Relaxed structures: Pm-3m TiRu(100) on I41/amd Mo2N(001)

2 cells of TiRu(100) on 1 of Mo2N(001), with [01-1] along [100]; the film is strained by −1.8% and −1.8% in the plane and +0.8% along its normal. The learned potential PET-MAD placed the film on the substrate, for up to three pairs of terminations. DFT then relaxed up to 6 Å on each side of the interface, with the rest of the substrate held and the rest of the film rigid, and the same atoms of each slab alone.

The interface (12 Mo, 6 N, 8 Ru and 8 Ti atoms), relaxed in r2SCAN+rVV10:
34
Lattice="4.2552 0 0 0 4.2552 0 0 0 35.84" pbc="T T F"
N 4.229 2.052 6.693
Mo 2.103 2.256 6.988
Mo 4.241 4.224 7.035
Mo 2.104 0.007 8.745
Mo 4.226 2.08 8.862
N 2.089 2.107 8.985
Mo 4.221 0.022 10.789
N 2.077 0.001 10.871
Mo 2.145 2.131 11.055
Mo 0.007 2.125 12.739
Mo 2.15 4.249 12.943
N 0.018 4.253 12.897
Mo 2.138 2.131 14.658
N 0.011 2.117 14.821
Mo 0.036 4.248 15.036
N 2.167 2.123 16.694
Mo 2.167 4.249 16.84
Mo 0.04 2.121 16.941
Ti 0.041 4.252 18.637
Ti 2.171 2.124 18.736
Ru 0.043 2.122 20.22
Ru 2.171 4.25 20.201
Ti 2.172 2.122 21.762
Ti 0.044 4.25 21.773
Ru 0.045 2.122 23.283
Ru 2.172 4.249 23.279
Ti 2.172 2.121 24.877
Ti 0.045 4.249 24.877
Ru 0.045 2.119 26.354
Ru 2.173 4.247 26.354
Ti 2.172 2.118 28
Ti 0.045 4.245 28
Ru 0.045 2.119 29.264
Ru 2.173 4.247 29.264

The strained slab of Pm-3m TiRu(100) alone (8 Ru and 8 Ti atoms), relaxed in r2SCAN+rVV10:
16
Lattice="4.2552 0 0 0 4.2552 0 0 0 24" pbc="T T F"
Ti 2.193 2.117 6.741
Ti 0.066 4.245 6.741
Ru 0.066 2.118 8.163
Ru 2.193 4.246 8.163
Ti 2.193 2.118 9.778
Ti 0.065 4.246 9.778
Ru 0.065 2.118 11.286
Ru 2.193 4.246 11.286
Ti 2.193 2.119 12.872
Ti 0.065 4.246 12.872
Ru 0.066 2.117 14.349
Ru 2.194 4.244 14.349
Ti 2.193 2.115 15.995
Ti 0.065 4.242 15.995
Ru 0.066 2.116 17.259
Ru 2.194 4.244 17.259

The interface (12 Mo, 6 N, 8 Ru and 8 Ti atoms), relaxed in r2SCAN+rVV10:
34
Lattice="4.2552 0 0 0 4.2552 0 0 0 35.84" pbc="T T F"
N 4.229 2.052 6.586
Mo 2.103 2.256 6.881
Mo 4.241 4.224 6.928
Mo 2.104 0.007 8.638
Mo 4.226 2.08 8.755
N 2.089 2.107 8.878
Mo 4.221 0.022 10.682
N 2.077 0.001 10.764
Mo 2.145 2.131 10.948
Mo 0.005 2.125 12.659
N 0.017 4.252 12.771
Mo 2.147 4.25 12.842
Mo 2.141 2.128 14.555
N 0.012 2.128 14.753
Mo 0.028 0.005 14.89
N 2.152 2.13 16.616
Mo 2.139 0.001 16.676
Mo 0.026 2.142 16.809
Ru 0.029 0.007 18.611
Ru 2.159 2.132 18.652
Ti 2.156 0.005 20.072
Ti 0.029 2.134 20.108
Ru 0.031 0.006 21.659
Ru 2.159 2.134 21.666
Ti 2.16 0.007 23.198
Ti 0.032 2.134 23.205
Ru 0.034 0.006 24.741
Ru 2.161 2.134 24.741
Ti 2.162 0.009 26.269
Ti 0.034 2.136 26.269
Ru 0.033 0.003 27.853
Ru 2.16 2.13 27.853
Ti 2.161 0.008 29.317
Ti 0.034 2.136 29.317

The strained slab of Pm-3m TiRu(100) alone (8 Ru and 8 Ti atoms), relaxed in r2SCAN+rVV10:
16
Lattice="4.2552 0 0 0 4.2552 0 0 0 24" pbc="T T F"
Ru 0.095 0.018 6.703
Ru 2.222 2.146 6.703
Ti 2.222 0.019 7.971
Ti 0.095 2.147 7.971
Ru 0.094 0.02 9.644
Ru 2.222 2.147 9.644
Ti 2.222 0.021 11.105
Ti 0.094 2.149 11.105
Ru 0.094 0.022 12.688
Ru 2.221 2.149 12.688
Ti 2.222 0.024 14.216
Ti 0.095 2.152 14.216
Ru 0.093 0.018 15.799
Ru 2.221 2.146 15.799
Ti 2.221 0.024 17.264
Ti 0.094 2.151 17.264
